Relaxed structures from a DFT study of interstitial H near the interface of pseudomorphic Si on Si0.75Ge0.25(001)

They can include metastable forms and reference structures, such as a clean host or a free molecule. Learned potentials proposed many of the starting structures, and made any amorphous part.

A periodic cell (Ge30HSi210, charge -1), relaxed in r2SCAN:
241
Lattice="12.287 0 0 0 12.287 0 0 0 32.6992" pbc="T T T"
Si 7.978 0.603 0.684
Si 11.657 1.871 0.684
Si 3.054 3.059 0.706
Si 6.73 4.326 0.684
Ge 10.417 5.528 0.698
Si 1.831 6.736 0.693
Si 5.512 7.996 0.703
Ge 9.195 9.219 0.711
Ge 0.623 10.402 0.683
Si 4.3 11.669 0.709
Si 2.415 4.893 2.041
Si 6.151 6.162 2.043
Ge -0.001 0.023 2.066
Si 3.68 1.223 2.061
Ge 7.365 2.465 2.07
Si 11.042 3.671 2.074
Si 9.828 7.373 2.105
Si 1.221 8.541 2.073
Si 4.892 9.824 2.071
Si 8.54 11.08 2.077
Si 1.868 0.609 3.433
Si 5.507 1.812 3.435
Si 0.574 4.326 3.405
Ge 4.276 5.544 3.416
Si 7.972 6.772 3.417
Si 11.677 7.963 3.45
Si 3.047 9.193 3.413
Si 6.722 10.448 3.442
Si 9.233 3.058 3.455
Ge 10.393 11.675 3.477
Si 6.134 0.008 4.808
Ge 1.177 2.465 4.794
Ge 4.912 3.655 4.846
Ge 8.606 4.924 4.825
Si 12.284 6.133 4.822
Si 3.639 7.384 4.812
Si 7.354 8.596 4.762
Si 11.063 9.794 4.796
Si 2.454 11.039 4.754
Si 9.797 1.257 4.864
Si 4.267 11.658 6.097
Si 7.949 0.643 6.187
Si 11.636 1.843 6.228
Si 3 3.11 6.182
Si 6.765 4.297 6.228
Si 10.477 5.517 6.215
Si 1.835 6.741 6.185
Ge 5.524 7.956 6.169
Ge 9.21 9.164 6.165
Ge 0.613 10.453 6.181
Si 3.346 1.123 7.313
Si 1.214 8.572 7.531
Si 12.241 0.01 7.587
Si 7.461 2.495 7.572
Si 11.097 3.695 7.588
Si 2.463 4.926 7.581
Si 6.149 6.116 7.583
Si 9.815 7.318 7.574
Ge 4.915 9.874 7.56
Ge 8.597 11.075 7.569
H 4.628 1.532 8.255
Si 1.771 0.607 8.942
Si 0.644 4.312 8.948
Si 4.318 5.5 8.932
Si 7.988 6.716 8.929
Ge 3.025 9.223 8.944
Si 6.767 10.449 8.947
Si 9.265 3.08 8.955
Ge 11.666 7.988 8.951
Si 10.441 11.675 8.974
Si 5.88 1.989 9.195
Si 9.836 1.226 10.311
Si 1.282 2.481 10.296
Si 8.583 4.898 10.3
Si 0.04 6.134 10.326
Ge 3.703 7.339 10.347
Ge 7.391 8.587 10.319
Si 11.061 9.854 10.35
Si 2.41 11.085 10.312
Si 4.948 3.748 10.389
Ge 6.242 12.276 10.388
Ge 11.718 1.815 11.677
Si 3.087 3.081 11.694
Si 6.789 4.332 11.724
Ge 10.433 5.568 11.671
Si 1.839 6.737 11.724
Si 5.56 7.95 11.727
Si 9.235 9.249 11.714
Si 0.624 10.44 11.698
Ge 4.268 11.693 11.697
Si 8.077 0.632 11.762
Si 1.265 8.607 13.045
Si 3.662 1.257 13.075
Si 7.409 2.484 13.064
Ge 11.071 3.695 13.098
Si 2.484 4.913 13.072
Si 6.176 6.146 13.113
Si 9.802 7.413 13.07
Ge 4.942 9.807 13.106
Si 8.647 11.068 13.106
Si 0.03 12.249 13.086
Si 1.862 0.582 14.431
Ge 5.544 1.853 14.446
Si 0.667 4.3 14.435
Si 4.317 5.535 14.445
Ge 11.678 8.025 14.427
Si 9.195 3.107 14.461
Si 8.003 6.785 14.462
Si 3.062 9.195 14.464
Si 6.812 10.46 14.469
Si 10.482 11.661 14.45
Ge 9.827 1.235 15.818
Ge 1.255 2.443 15.821
Si 4.93 3.72 15.827
Si 8.607 4.94 15.816
Ge 0.033 6.131 15.832
Si 3.703 7.367 15.811
Si 7.401 8.616 15.818
Si 11.072 9.861 15.84
Si 2.47 11.046 15.807
Si 6.157 12.269 15.827
Si 7.968 0.605 17.198
Si 11.681 1.849 17.211
Si 3.116 3.085 17.194
Si 6.773 4.318 17.172
Si 10.436 5.523 17.19
Si 1.893 6.768 17.202
Si 5.547 7.996 17.158
Si 9.232 9.225 17.18
Si 0.634 10.455 17.178
Si 4.307 11.665 17.165
Si 0.013 0.001 18.54
Si 3.706 1.226 18.526
Si 7.376 2.467 18.528
Si 11.062 3.692 18.545
Si 2.477 4.916 18.544
Si 6.154 6.156 18.526
Si 9.841 7.379 18.531
Si 1.247 8.611 18.533
Si 4.924 9.828 18.523
Si 8.607 11.057 18.542
Si 1.858 0.621 19.88
Si 5.54 1.846 19.884
Si 9.217 3.072 19.887
Si 0.624 4.307 19.884
Si 4.318 5.536 19.887
Si 7.995 6.766 19.881
Si 11.686 7.99 19.878
Si 3.086 9.222 19.884
Si 6.762 10.442 19.884
Si 10.452 11.674 19.886
Si 6.152 0.001 21.232
Si 9.835 1.228 21.235
Si 1.236 2.461 21.232
Si 4.923 3.688 21.234
Si 8.604 4.918 21.23
Si 0.008 6.149 21.234
Si 3.694 7.377 21.235
Si 7.376 8.601 21.235
Si 11.065 9.829 21.232
Si 2.467 11.064 21.233
Si 7.992 0.612 22.584
Si 11.678 1.846 22.583
Si 3.077 3.077 22.583
Si 6.764 4.301 22.584
Si 10.449 5.532 22.58
Si 1.849 6.763 22.584
Si 5.534 7.988 22.586
Si 9.22 9.216 22.583
Si 0.62 10.448 22.581
Si 4.308 11.678 22.584
Si 0.001 0.002 23.933
Si 3.687 1.232 23.933
Si 7.375 2.456 23.933
Si 11.06 3.688 23.933
Si 2.458 4.917 23.933
Si 6.144 6.143 23.935
Si 9.831 7.372 23.933
Si 1.23 8.604 23.933
Si 4.917 9.832 23.933
Si 8.603 11.057 23.936
Si 1.843 0.619 25.282
Si 5.529 1.844 25.282
Si 9.216 3.071 25.283
Si 0.614 4.304 25.283
Si 4.3 5.53 25.283
Si 7.988 6.757 25.284
Si 11.672 7.988 25.283
Si 3.072 9.22 25.281
Si 6.758 10.444 25.284
Si 10.445 11.674 25.284
Si 6.138 -0.001 26.633
Si 9.826 1.228 26.635
Si 1.225 2.46 26.635
Si 4.911 3.685 26.632
Si 8.595 4.91 26.633
Si 12.282 6.144 26.636
Si 3.681 7.375 26.63
Si 7.37 8.599 26.632
Si 11.056 9.83 26.634
Si 2.454 11.062 26.633
Si 7.979 0.614 27.983
Si 11.669 1.845 27.986
Si 3.069 3.074 27.984
Si 6.75 4.297 27.984
Si 10.437 5.525 27.983
Si 1.839 6.761 27.983
Si 5.524 7.985 27.977
Si 9.211 9.217 27.983
Si 0.612 10.446 27.983
Si 4.295 11.675 27.986
Si 12.285 0 29.333
Si 3.679 1.231 29.338
Si 7.358 2.453 29.337
Si 11.049 3.683 29.339
Si 2.452 4.917 29.331
Si 6.125 6.141 29.329
Si 9.817 7.367 29.328
Si 1.225 8.603 29.333
Si 4.91 9.826 29.327
Si 8.593 11.059 29.335
Si 1.837 0.614 30.688
Si 5.517 1.843 30.697
Si 9.199 3.067 30.685
Si 0.611 4.299 30.679
Si 4.288 5.53 30.691
Si 7.965 6.76 30.673
Si 11.662 7.979 30.671
Si 3.074 9.21 30.683
Si 6.746 10.445 30.682
Si 10.439 11.678 30.679
Si 9.82 1.227 32.041
Si 1.22 2.459 32.039
Si 4.891 3.686 32.049
Si 8.555 4.912 32.014
Si 0.004 6.146 32.023
Si 7.333 8.592 32.026
Si 11.043 9.823 32.004
Si 2.486 11.061 32.026
Si 6.134 12.282 32.043
Si 3.674 7.371 32.052

A periodic cell (Ge30HSi210, net moment 1 μB), relaxed in r2SCAN:
241
Lattice="12.287 0 0 0 12.287 0 0 0 32.6992" pbc="T T T"
Si 7.991 0.606 0.69
Si 11.674 1.874 0.696
Si 3.07 3.063 0.716
Si 6.744 4.329 0.693
Ge 10.443 5.528 0.717
Si 1.845 6.752 0.707
Si 5.521 7.999 0.702
Ge 9.21 9.223 0.71
Ge 0.639 10.407 0.691
Si 4.312 11.677 0.719
Si 2.426 4.902 2.049
Si 6.161 6.169 2.046
Ge 0.023 0.028 2.078
Si 3.703 1.232 2.081
Ge 7.379 2.467 2.075
Si 11.074 3.67 2.1
Si 9.844 7.383 2.108
Si 1.245 8.564 2.102
Si 4.902 9.826 2.074
Si 8.554 11.079 2.077
Si 0.613 4.317 3.446
Ge 4.282 5.557 3.413
Si 7.987 6.779 3.414
Si 6.732 10.443 3.434
Si 1.888 0.62 3.455
Si 5.531 1.819 3.457
Si 9.25 3.06 3.459
Si 11.691 7.97 3.459
Si 3.071 9.227 3.452
Ge 10.412 11.671 3.471
Ge 1.237 2.464 4.849
Ge 4.922 3.683 4.847
Ge 8.627 4.937 4.819
Si 0.011 6.137 4.832
Si 3.647 7.392 4.814
Si 7.365 8.597 4.763
Si 11.081 9.801 4.804
Si 2.499 11.084 4.806
Si 6.162 12.279 4.811
Si 9.839 1.256 4.856
Si 8.005 0.601 6.163
Si 11.655 1.845 6.235
Si 6.773 4.347 6.21
Si 10.486 5.517 6.217
Si 1.844 6.749 6.192
Ge 5.529 7.97 6.17
Ge 9.225 9.156 6.165
Ge 0.63 10.466 6.19
Si 4.312 11.736 6.176
Si 3.075 3.083 6.257
H 6.018 1.896 6.557
Si 7.254 2.429 7.496
Si 1.221 8.58 7.542
Si 12.28 0.026 7.601
Si 3.684 1.24 7.597
Si 11.049 3.679 7.592
Si 2.448 4.924 7.581
Si 6.135 6.131 7.588
Si 9.814 7.312 7.577
Ge 4.922 9.882 7.558
Ge 8.627 11.059 7.581
Si 1.836 0.633 8.94
Si 9.193 3.051 8.932
Si 0.611 4.304 8.949
Si 4.297 5.498 8.939
Si 7.977 6.717 8.927
Ge 11.662 7.989 8.95
Si 5.492 1.867 8.986
Ge 3.032 9.231 8.951
Si 6.768 10.452 8.95
Si 10.471 11.679 8.976
Ge 6.172 0.016 10.336
Si 9.809 1.224 10.3
Si 1.254 2.475 10.299
Si 4.899 3.693 10.346
Si 8.553 4.881 10.284
Si 0.019 6.131 10.322
Ge 3.688 7.338 10.348
Ge 7.38 8.587 10.32
Si 2.393 11.088 10.315
Si 11.053 9.85 10.353
Si 8.024 0.633 11.724
Ge 11.686 1.817 11.673
Si 3.056 3.086 11.698
Si 6.746 4.301 11.691
Ge 10.409 5.554 11.659
Si 1.82 6.736 11.722
Si 5.545 7.948 11.725
Si 9.22 9.246 11.711
Si 0.609 10.437 11.702
Ge 4.25 11.682 11.7
Si 1.244 8.602 13.047
Si 3.639 1.253 13.07
Si 7.384 2.477 13.05
Ge 11.049 3.693 13.097
Si 2.458 4.913 13.076
Si 6.147 6.123 13.082
Si 9.781 7.402 13.059
Ge 4.918 9.8 13.107
Si 8.607 11.072 13.078
Si 0.003 12.249 13.081
Si 1.837 0.58 14.429
Ge 5.521 1.848 14.438
Si 0.642 4.299 14.437
Si 4.297 5.529 14.438
Si 7.975 6.767 14.441
Ge 11.655 8.016 14.42
Si 10.446 11.664 14.432
Si 9.172 3.102 14.451
Si 3.042 9.189 14.465
Si 6.788 10.455 14.462
Ge 9.805 1.234 15.812
Ge 1.234 2.441 15.819
Si 4.912 3.716 15.823
Si 8.586 4.935 15.81
Ge 0.01 6.13 15.832
Si 3.687 7.362 15.81
Si 7.377 8.605 15.806
Si 11.043 9.86 15.825
Si 2.448 11.044 15.802
Si 6.136 12.266 15.824
Si 7.949 0.602 17.195
Si 11.659 1.846 17.206
Si 3.098 3.082 17.19
Si 6.754 4.316 17.17
Si 10.415 5.518 17.188
Si 1.874 6.763 17.198
Si 5.53 7.992 17.157
Si 9.21 9.217 17.17
Si 0.608 10.453 17.168
Si 4.287 11.664 17.162
Si 3.691 1.225 18.524
Si 7.361 2.465 18.526
Si 11.045 3.689 18.543
Si 2.463 4.915 18.542
Si 6.14 6.155 18.524
Si 9.825 7.376 18.527
Si 1.23 8.611 18.526
Si 4.908 9.828 18.52
Si 8.59 11.052 18.534
Si 12.282 12.286 18.535
Si 1.843 0.619 19.877
Si 5.526 1.844 19.882
Si 9.203 3.07 19.885
Si 0.61 4.305 19.883
Si 4.304 5.535 19.886
Si 7.981 6.765 19.879
Si 11.672 7.988 19.874
Si 3.07 9.221 19.88
Si 6.748 10.44 19.881
Si 10.437 11.669 19.881
Si 6.142 0.001 21.232
Si 9.823 1.226 21.233
Si 1.226 2.46 21.23
Si 4.913 3.688 21.234
Si 8.594 4.918 21.231
Si 12.285 6.149 21.232
Si 3.683 7.378 21.233
Si 7.366 8.602 21.235
Si 11.055 9.828 21.231
Si 2.457 11.064 21.231
Si 7.984 0.612 22.585
Si 11.669 1.844 22.581
Si 3.068 3.076 22.582
Si 6.756 4.302 22.585
Si 10.441 5.532 22.58
Si 1.84 6.763 22.583
Si 5.525 7.989 22.586
Si 9.212 9.216 22.584
Si 0.612 10.447 22.58
Si 4.299 11.677 22.583
Si 12.284 0.003 23.933
Si 3.683 1.234 23.933
Si 7.371 2.457 23.934
Si 11.056 3.689 23.933
Si 2.454 4.919 23.934
Si 6.141 6.145 23.936
Si 9.827 7.373 23.934
Si 1.226 8.606 23.934
Si 4.913 9.834 23.935
Si 8.6 11.059 23.937
Si 1.84 0.619 25.284
Si 5.527 1.845 25.284
Si 9.214 3.072 25.285
Si 0.612 4.305 25.285
Si 4.298 5.531 25.285
Si 7.986 6.758 25.286
Si 11.67 7.989 25.285
Si 3.07 9.22 25.284
Si 6.756 10.445 25.286
Si 10.443 11.676 25.288
Si 6.141 0.002 26.637
Si 9.829 1.232 26.64
Si 1.228 2.463 26.637
Si 4.914 3.687 26.635
Si 8.598 4.913 26.637
Si 12.285 6.147 26.638
Si 3.684 7.376 26.633
Si 7.373 8.602 26.636
Si 11.058 9.833 26.638
Si 2.457 11.064 26.635
Si 7.983 0.617 27.988
Si 11.674 1.85 27.991
Si 3.073 3.075 27.987
Si 6.754 4.299 27.989
Si 10.441 5.528 27.988
Si 1.844 6.763 27.985
Si 5.529 7.985 27.982
Si 9.214 9.22 27.988
Si 0.616 10.448 27.986
Si 4.298 11.677 27.989
Si 0.006 0.005 29.337
Si 3.687 1.235 29.343
Si 7.367 2.457 29.343
Si 11.059 3.69 29.348
Si 2.459 4.92 29.336
Si 6.136 6.142 29.337
Si 9.824 7.372 29.334
Si 1.233 8.607 29.337
Si 4.918 9.828 29.331
Si 8.601 11.064 29.341
Si 1.846 0.618 30.694
Si 5.526 1.846 30.702
Si 9.21 3.07 30.693
Si 0.623 4.307 30.692
Si 4.296 5.531 30.696
Si 7.977 6.76 30.683
Si 11.672 7.985 30.675
Si 3.084 9.214 30.688
Si 6.754 10.448 30.687
Si 10.449 11.684 30.685
Si 6.145 -0.001 32.05
Si 1.235 2.463 32.047
Si 8.576 4.914 32.03
Si 0.019 6.159 32.034
Si 7.345 8.597 32.031
Si 11.059 9.83 32.009
Si 2.5 11.066 32.031
Si 9.835 1.232 32.051
Si 4.904 3.69 32.055
Si 3.684 7.373 32.053

A periodic cell (Ge30HSi210, net moment 1 μB), relaxed in r2SCAN:
241
Lattice="12.287 0 0 0 12.287 0 0 0 32.6992" pbc="T T T"
Si 7.98 0.602 0.684
Si 11.659 1.869 0.684
Si 3.056 3.057 0.705
Si 6.732 4.324 0.685
Ge 10.421 5.527 0.698
Si 1.834 6.734 0.691
Si 5.514 7.995 0.703
Ge 9.197 9.218 0.711
Ge 0.625 10.4 0.682
Si 4.301 11.668 0.71
Si 2.419 4.892 2.044
Si 6.153 6.161 2.044
Ge -0.001 0.022 2.066
Si 3.681 1.222 2.062
Ge 7.367 2.464 2.068
Si 11.044 3.67 2.074
Si 9.83 7.372 2.105
Si 1.223 8.54 2.074
Si 4.893 9.823 2.073
Si 8.542 11.078 2.076
Si 1.867 0.608 3.433
Si 5.509 1.81 3.434
Si 0.576 4.326 3.407
Ge 4.28 5.541 3.419
Si 7.975 6.771 3.417
Si 11.678 7.963 3.45
Si 3.046 9.189 3.414
Si 6.723 10.447 3.442
Si 9.234 3.058 3.453
Ge 10.393 11.674 3.476
Si 6.133 0.006 4.808
Ge 1.176 2.465 4.793
Ge 4.914 3.651 4.846
Ge 8.607 4.923 4.825
Si 12.286 6.133 4.822
Si 3.64 7.381 4.811
Si 7.355 8.595 4.762
Si 11.062 9.794 4.795
Si 2.453 11.036 4.751
Si 9.796 1.256 4.862
Si 4.265 11.654 6.095
Si 7.95 0.642 6.19
Si 11.632 1.843 6.228
Si 3.002 3.105 6.182
Si 6.765 4.296 6.23
Si 10.479 5.517 6.214
Si 1.837 6.739 6.187
Ge 5.524 7.956 6.168
Ge 9.211 9.162 6.164
Ge 0.611 10.452 6.18
Si 3.348 1.116 7.317
Si 1.214 8.572 7.534
Si 12.235 0.009 7.587
Si 7.463 2.495 7.572
Si 11.097 3.697 7.591
Si 2.466 4.922 7.582
Si 6.149 6.116 7.583
Si 9.816 7.318 7.574
Ge 4.913 9.874 7.559
Ge 8.598 11.071 7.567
H 4.624 1.533 8.257
Si 1.766 0.605 8.941
Si 0.644 4.314 8.95
Si 4.319 5.5 8.933
Si 7.988 6.717 8.927
Ge 3.026 9.222 8.945
Si 6.764 10.452 8.945
Si 9.268 3.081 8.956
Ge 11.664 7.988 8.951
Si 10.44 11.672 8.972
Si 5.878 1.994 9.191
Si 9.837 1.226 10.312
Si 1.28 2.481 10.295
Si 8.585 4.901 10.301
Si 0.039 6.136 10.326
Ge 3.703 7.338 10.347
Ge 7.389 8.59 10.317
Si 11.059 9.854 10.349
Si 2.408 11.084 10.31
Si 4.949 3.749 10.392
Ge 6.238 12.28 10.386
Ge 11.716 1.815 11.678
Si 3.087 3.081 11.694
Si 6.789 4.335 11.728
Ge 10.434 5.568 11.673
Si 1.838 6.739 11.724
Si 5.559 7.953 11.727
Si 9.233 9.249 11.714
Si 0.621 10.441 11.699
Ge 4.265 11.696 11.694
Si 8.075 0.629 11.762
Si 1.263 8.608 13.047
Si 3.661 1.258 13.077
Si 7.408 2.484 13.063
Ge 11.071 3.696 13.099
Si 2.483 4.913 13.072
Si 6.176 6.15 13.111
Si 9.802 7.413 13.069
Ge 4.938 9.81 13.103
Si 8.646 11.067 13.106
Si 0.028 12.25 13.087
Si 1.859 0.583 14.433
Ge 5.543 1.854 14.445
Si 0.666 4.301 14.436
Si 4.316 5.536 14.443
Ge 11.676 8.026 14.426
Si 9.195 3.107 14.46
Si 8.002 6.786 14.461
Si 3.061 9.197 14.464
Si 6.808 10.46 14.467
Si 10.48 11.662 14.45
Ge 9.825 1.236 15.819
Ge 1.253 2.444 15.822
Si 4.929 3.721 15.827
Si 8.606 4.941 15.816
Ge 0.03 6.132 15.832
Si 3.702 7.368 15.81
Si 7.397 8.618 15.82
Si 11.07 9.862 15.841
Si 2.468 11.047 15.807
Si 6.155 12.271 15.828
Si 7.966 0.606 17.198
Si 11.678 1.85 17.211
Si 3.115 3.086 17.193
Si 6.771 4.319 17.173
Si 10.435 5.523 17.191
Si 1.89 6.768 17.2
Si 5.545 7.997 17.16
Si 9.23 9.226 17.181
Si 0.632 10.456 17.178
Si 4.305 11.666 17.166
Si 0.011 0.002 18.54
Si 3.705 1.227 18.526
Si 7.375 2.468 18.528
Si 11.06 3.692 18.546
Si 2.476 4.918 18.543
Si 6.153 6.157 18.526
Si 9.84 7.379 18.53
Si 1.246 8.612 18.532
Si 4.922 9.83 18.524
Si 8.605 11.058 18.541
Si 1.857 0.622 19.88
Si 5.539 1.846 19.884
Si 9.216 3.073 19.887
Si 0.623 4.308 19.885
Si 4.317 5.537 19.887
Si 7.994 6.767 19.88
Si 11.685 7.991 19.878
Si 3.084 9.223 19.884
Si 6.761 10.443 19.884
Si 10.451 11.675 19.886
Si 6.151 0.002 21.233
Si 9.833 1.23 21.235
Si 1.235 2.462 21.232
Si 4.922 3.689 21.234
Si 8.603 4.92 21.231
Si 0.007 6.15 21.233
Si 3.693 7.378 21.235
Si 7.375 8.603 21.236
Si 11.064 9.83 21.232
Si 2.467 11.065 21.233
Si 7.992 0.613 22.585
Si 11.677 1.847 22.582
Si 3.076 3.077 22.583
Si 6.763 4.302 22.585
Si 10.448 5.532 22.58
Si 1.848 6.763 22.584
Si 5.533 7.989 22.586
Si 9.22 9.216 22.583
Si 0.619 10.448 22.581
Si 4.307 11.678 22.584
Si 0.001 0.003 23.933
Si 3.687 1.233 23.933
Si 7.375 2.457 23.933
Si 11.06 3.689 23.932
Si 2.458 4.918 23.933
Si 6.145 6.144 23.935
Si 9.831 7.372 23.933
Si 1.23 8.605 23.933
Si 4.917 9.833 23.933
Si 8.604 11.058 23.936
Si 1.843 0.619 25.282
Si 5.53 1.844 25.282
Si 9.217 3.071 25.283
Si 0.614 4.304 25.283
Si 4.3 5.53 25.283
Si 7.988 6.757 25.284
Si 11.673 7.988 25.283
Si 3.072 9.22 25.282
Si 6.758 10.444 25.284
Si 10.445 11.674 25.285
Si 6.139 0 26.633
Si 9.828 1.228 26.636
Si 1.227 2.46 26.634
Si 4.912 3.685 26.632
Si 8.597 4.911 26.634
Si 12.284 6.145 26.635
Si 3.682 7.375 26.629
Si 7.372 8.599 26.632
Si 11.057 9.83 26.635
Si 2.456 11.062 26.633
Si 7.98 0.613 27.983
Si 11.671 1.844 27.985
Si 3.071 3.073 27.984
Si 6.752 4.297 27.984
Si 10.438 5.524 27.983
Si 1.841 6.761 27.982
Si 5.525 7.984 27.977
Si 9.212 9.216 27.984
Si 0.614 10.445 27.982
Si 4.296 11.674 27.985
Si 0 0 29.333
Si 3.681 1.231 29.338
Si 7.36 2.452 29.337
Si 11.051 3.683 29.339
Si 2.454 4.917 29.331
Si 6.128 6.14 29.329
Si 9.819 7.367 29.329
Si 1.227 8.603 29.333
Si 4.913 9.825 29.327
Si 8.594 11.059 29.335
Si 1.839 0.613 30.688
Si 5.519 1.842 30.697
Si 9.201 3.066 30.685
Si 0.613 4.298 30.68
Si 4.29 5.529 30.691
Si 7.967 6.759 30.674
Si 11.665 7.979 30.671
Si 3.077 9.209 30.683
Si 6.748 10.444 30.683
Si 10.441 11.678 30.679
Si 9.822 1.226 32.041
Si 1.222 2.458 32.038
Si 4.893 3.686 32.048
Si 8.559 4.911 32.016
Si 0.007 6.145 32.022
Si 3.677 7.37 32.05
Si 7.336 8.592 32.027
Si 11.046 9.822 32.004
Si 2.488 11.059 32.025
Si 6.135 12.281 32.044
